Relaxed structures: R-3m RbNdO2(10-14) on Fd-3m Si(110)

3 cells of RbNdO2(10-14) on 4 of Si(110), with [20-2-1] along [1-10]; the film is strained by −0.4% and −0.9% in the plane and +0.8% along its normal. The learned potential PET-MAD placed the film on the substrate, for up to three pairs of terminations. DFT then relaxed up to 6 Å on each side of the interface, with the rest of the substrate held and the rest of the film rigid, and the same atoms of each slab alone.

The interface (8 H, 21 Nd, 42 O, 21 Rb and 96 Si atoms), relaxed in r2SCAN+rVV10:
188
Lattice="7.6806 0 0 0 10.862 0 0 0 56" pbc="T T F"
H 0.008 2.223 6.967
H 3.848 2.223 6.967
H 1.932 4.58 6.967
H 5.772 4.58 6.967
H 0.008 7.654 6.967
H 3.848 7.654 6.967
H 1.932 10.011 6.967
H 5.772 10.011 6.967
Si 1.927 0.02 8.182
Si 5.768 0.02 8.182
Si 0.008 1.355 8.184
Si 3.849 1.355 8.184
Si 1.927 5.451 8.182
Si 5.768 5.451 8.182
Si 0.008 6.786 8.184
Si 3.849 6.786 8.184
Si 0.006 2.723 10.083
Si 3.846 2.723 10.083
Si 1.927 4.077 10.082
Si 5.767 4.077 10.082
Si 0.006 8.154 10.083
Si 3.846 8.154 10.083
Si 1.927 9.508 10.082
Si 5.767 9.508 10.082
Si 1.922 0.004 11.997
Si 5.763 0.004 11.997
Si 0.004 1.359 11.995
Si 3.844 1.359 11.995
Si 1.922 5.435 11.997
Si 5.763 5.435 11.997
Si 0.004 6.79 11.995
Si 3.844 6.79 11.995
Si 0 2.716 13.91
Si 3.84 2.716 13.91
Si 1.92 4.073 13.91
Si 5.76 4.073 13.91
Si 0 8.146 13.91
Si 3.84 8.146 13.91
Si 1.92 9.504 13.91
Si 5.76 9.504 13.91
Si 1.92 0 15.83
Si 5.76 0 15.83
Si 0 1.358 15.83
Si 3.84 1.358 15.83
Si 1.92 5.431 15.83
Si 5.76 5.431 15.83
Si 0 6.789 15.83
Si 3.84 6.789 15.83
Si 0 2.716 17.75
Si 3.84 2.716 17.75
Si 1.92 4.073 17.75
Si 5.76 4.073 17.75
Si 0 8.146 17.75
Si 3.84 8.146 17.75
Si 1.92 9.504 17.75
Si 5.76 9.504 17.75
Si 1.92 0 19.671
Si 5.76 0 19.671
Si 0 1.358 19.671
Si 3.84 1.358 19.671
Si 1.92 5.431 19.671
Si 5.76 5.431 19.671
Si 0 6.789 19.671
Si 3.84 6.789 19.671
Si 0 2.716 21.591
Si 3.84 2.716 21.591
Si 1.92 4.073 21.591
Si 5.76 4.073 21.591
Si 0 8.146 21.591
Si 3.84 8.146 21.591
Si 1.92 9.504 21.591
Si 5.76 9.504 21.591
Si 1.92 0 23.511
Si 5.76 0 23.511
Si 0 1.358 23.511
Si 3.84 1.358 23.511
Si 1.92 5.431 23.511
Si 5.76 5.431 23.511
Si 0 6.789 23.511
Si 3.84 6.789 23.511
Si 0.013 2.712 25.383
Si 3.838 2.718 25.406
Si 5.78 4.037 25.379
Si 1.929 4.064 25.407
Si 7.666 8.212 25.428
Si 3.861 8.114 25.543
Si 1.914 9.56 25.506
Si 5.73 9.572 25.493
Si 0.112 6.681 27.246
Si 5.678 0.149 27.391
Si 1.825 0.151 27.416
Si 3.748 1.501 27.397
Si 7.55 1.555 27.411
Si 6.026 5.169 27.406
Si 1.991 5.322 27.375
Si 4.01 6.49 27.428
Si 0.053 8.482 28.646
Si 3.903 8.406 28.679
Si 7.196 3.486 28.829
Si 1.985 9.562 29.298
Si 5.791 9.587 29.266
Si 3.264 2.662 29.366
Si 1.668 4.415 29.513
Si 5.223 3.442 30.142
O 5.271 3.839 31.714
Rb 0.035 1.807 31.942
Rb 7.461 5.756 32.107
O 5.097 7.32 32.431
Rb 7.543 9.243 32.373
Nd 3.473 5.682 32.459
Nd 3.754 9.209 32.545
O 5.205 0.174 32.578
Nd 3.634 1.835 32.593
O 2.128 0.173 32.809
O 2.143 3.711 32.812
O 2.052 7.416 32.77
O 3.533 5.579 34.764
O 3.567 1.973 34.899
O 3.536 9.189 34.861
Rb 5.883 3.782 35.047
Nd 1.948 3.767 35.129
Rb 5.807 7.384 35.139
Nd 1.956 0.145 35.178
Rb 5.834 0.154 35.218
Nd 1.947 7.398 35.152
O 0.407 1.958 35.43
O 0.397 5.582 35.42
O 0.417 9.202 35.424
O 1.911 0.111 37.565
O 1.911 3.732 37.565
O 1.911 7.352 37.565
Nd 0.306 1.981 37.831
Rb 4.143 1.986 37.833
Nd 0.306 5.601 37.831
Rb 4.143 5.606 37.833
Nd 0.306 9.222 37.831
Rb 4.143 9.227 37.833
O 6.375 0.232 38.097
O 6.375 3.852 38.097
O 6.375 7.473 38.097
O 0.223 1.921 40.233
O 0.223 5.542 40.233
O 0.223 9.163 40.233
Rb 2.455 0.175 40.502
Nd 6.299 0.17 40.499
Rb 2.455 3.796 40.502
Nd 6.299 3.791 40.499
Rb 2.455 7.417 40.502
Nd 6.299 7.412 40.499
O 4.687 2.042 40.766
O 4.687 5.663 40.766
O 4.687 9.283 40.766
O 6.217 0.111 42.902
O 6.217 3.732 42.902
O 6.217 7.352 42.902
Rb 0.768 1.986 43.17
Nd 4.612 1.981 43.168
Rb 0.768 5.606 43.17
Nd 4.612 5.601 43.168
Rb 0.768 9.227 43.17
Nd 4.612 9.222 43.168
O 3 0.232 43.434
O 3 3.852 43.434
O 3 7.473 43.434
O 4.481 2.002 45.629
O 4.481 5.623 45.629
O 4.481 9.243 45.629
Nd 2.92 0.194 45.942
Rb 6.696 0.192 45.896
Nd 2.92 3.814 45.942
Rb 6.696 3.813 45.896
Nd 2.92 7.435 45.942
Rb 6.696 7.434 45.896
O 1.291 2.005 46.197
O 1.291 5.626 46.197
O 1.291 9.247 46.197
O 2.719 0.193 48.341
O 2.719 3.813 48.341
O 2.719 7.434 48.341
Nd 1.05 2.007 48.544
Nd 1.05 5.628 48.544
Nd 1.05 9.249 48.544
O 7.251 0.193 48.671
O 7.251 3.814 48.671
O 7.251 7.434 48.671
Rb 4.967 2.006 48.913
Rb 4.967 5.627 48.913
Rb 4.967 9.248 48.913

The strained slab of R-3m RbNdO2(10-14) alone (21 Nd, 42 O and 21 Rb atoms), relaxed in r2SCAN+rVV10:
84
Lattice="7.6806 0 0 0 10.862 0 0 0 30.24" pbc="T T F"
Rb 7.521 2.009 6.856
Rb 7.52 5.629 6.856
Rb 7.52 9.25 6.861
O 5.196 0.197 7.067
O 5.196 3.818 7.067
O 5.196 7.438 7.067
Nd 3.734 2.008 7.254
Nd 3.734 5.629 7.254
Nd 3.733 9.249 7.254
O 2.097 0.197 7.383
O 2.097 3.817 7.383
O 2.097 7.438 7.383
O 3.523 2.008 9.517
O 3.523 5.629 9.517
O 3.523 9.249 9.517
Nd 1.907 0.198 9.754
Rb 5.818 0.203 9.806
Nd 1.907 3.818 9.754
Rb 5.817 3.823 9.806
Nd 1.907 7.439 9.754
Rb 5.818 7.444 9.806
O 0.377 2.007 10.038
O 0.377 5.628 10.038
O 0.377 9.249 10.038
O 1.869 0.159 12.185
O 1.869 3.78 12.185
O 1.869 7.4 12.185
Nd 0.264 2.029 12.451
Rb 4.101 2.034 12.453
Nd 0.264 5.649 12.451
Rb 4.101 5.654 12.453
Nd 0.264 9.27 12.451
Rb 4.101 9.275 12.453
O 6.332 0.28 12.717
O 6.332 3.9 12.717
O 6.332 7.521 12.717
O 0.181 1.969 14.853
O 0.181 5.59 14.853
O 0.181 9.211 14.853
Rb 2.413 0.223 15.121
Nd 6.257 0.218 15.119
Rb 2.413 3.844 15.121
Nd 6.257 3.839 15.119
Rb 2.413 7.465 15.121
Nd 6.257 7.46 15.119
O 4.645 2.09 15.385
O 4.645 5.711 15.385
O 4.645 9.331 15.385
O 6.174 0.159 17.521
O 6.174 3.78 17.521
O 6.174 7.4 17.521
Rb 0.726 2.034 17.79
Nd 4.57 2.029 17.787
Nd 4.57 5.649 17.787
Rb 0.726 5.654 17.79
Rb 0.726 9.275 17.79
Nd 4.57 9.27 17.787
O 2.958 0.28 18.054
O 2.958 3.9 18.054
O 2.958 7.521 18.054
O 4.439 2.05 20.248
O 4.439 5.671 20.248
O 4.439 9.291 20.248
Rb 6.653 0.24 20.515
Rb 6.653 3.861 20.515
Rb 6.653 7.482 20.515
Nd 2.878 0.242 20.562
Nd 2.878 3.862 20.562
Nd 2.878 7.483 20.562
O 1.249 2.053 20.816
O 1.249 5.674 20.816
O 1.249 9.295 20.816
O 2.677 0.241 22.96
O 2.677 3.861 22.96
O 2.677 7.482 22.96
Nd 1.008 2.055 23.164
Nd 1.008 5.676 23.164
Nd 1.008 9.297 23.164
O 7.209 0.241 23.291
O 7.209 3.862 23.291
O 7.209 7.482 23.291
Rb 4.925 2.054 23.533
Rb 4.925 5.675 23.533
Rb 4.925 9.296 23.533
